Relaxed point defects in Cu3Pt3S8 (R-3m)

Each is one defect in a periodic cell, named by the atoms that it adds and removes. Nearby atoms may have rearranged, and its site needn't be the most stable one. Unless it was free, the lattice is the bulk crystal's, which may come from another functional.

One Cu vacancy (Cu17Pt18S48), relaxed in r2SCAN:
83
Lattice="0 12.2656 0 -10.6223 18.3983 0 -3.5408 -26.5754 11.6444" pbc="T T T"
Cu -3.553 10.214 1.377
Cu -7.08 16.364 1.385
Cu -10.613 22.483 1.385
S -1.642 -0.948 1.506
S -5.171 5.207 1.529
S -1.903 5.185 1.532
S -3.553 8.007 1.529
S -8.699 11.317 1.529
S -5.464 11.318 1.529
S -7.084 14.158 1.532
S -8.992 17.469 1.506
S -10.612 20.275 1.506
S -3.554 2.05 1.639
S -10.623 14.296 1.639
S -7.07 8.183 1.683
Pt -1.77 1.018 2.865
Pt -3.542 4.088 2.891
Pt -5.314 7.158 2.915
Pt -1.77 7.152 2.891
Pt -7.08 10.218 2.915
Pt -8.853 13.287 2.891
Pt -5.314 13.29 2.891
Pt -10.625 16.357 2.865
Pt -8.853 19.42 2.89
S -3.531 6.126 4.143
S -7.082 12.277 4.143
S -10.635 18.391 4.096
S -5.182 2.992 4.249
S -10.622 12.414 4.249
S -1.618 -3.142 4.253
S -3.53 0.17 4.253
S -1.913 2.968 4.253
S -7.095 6.3 4.274
S -8.714 9.104 4.274
S -5.441 9.124 4.274
S -9.008 15.257 4.253
Cu -3.53 -2.038 4.408
Cu -7.094 4.091 4.4
Cu -10.626 10.21 4.4
Cu -7.086 -4.091 5.827
Cu -3.541 2.044 5.811
Cu -10.622 14.31 5.811
Cu -3.54 -6.135 7.113
Cu -7.083 0.002 7.113
S -5.159 -11.162 7.341
S -3.535 -8.35 7.344
S -5.462 -5.033 7.348
S -7.09 -2.213 7.348
S -12.247 1.113 7.341
S -8.999 1.114 7.344
S -8.8 -5.081 7.429
S -10.623 4.032 7.428
S -12.442 7.183 7.428
S -3.544 -14.311 7.469
S -7.082 -8.178 7.473
S -10.623 -2.044 7.473
Pt -3.541 -12.266 8.709
Pt -5.312 -9.2 8.711
Pt -7.084 -6.134 8.715
Pt -8.854 -3.068 8.715
Pt -5.313 -3.067 8.711
Pt -10.624 -0.001 8.711
Pt -12.393 3.067 8.709
Pt -8.854 3.068 8.712
Cu -10.623 6.132 8.715
Pt -12.392 9.196 8.712
S -3.543 -10.222 9.95
S -8.803 -7.185 9.998
S -7.081 -4.088 9.953
S -10.624 -4.031 9.998
S -10.624 2.042 9.95
S -12.45 5.078 9.997
S -3.536 -16.187 10.074
S -5.164 -13.367 10.074
S -7.089 -10.05 10.079
S -5.464 -7.238 10.081
S -12.248 -1.114 10.079
S -9.001 -1.113 10.081
Cu -3.542 -18.402 10.304
Cu -7.085 -12.265 10.304
Cu -3.539 -14.309 11.597
Cu -7.083 -8.178 11.614
Cu -10.624 -2.045 11.614
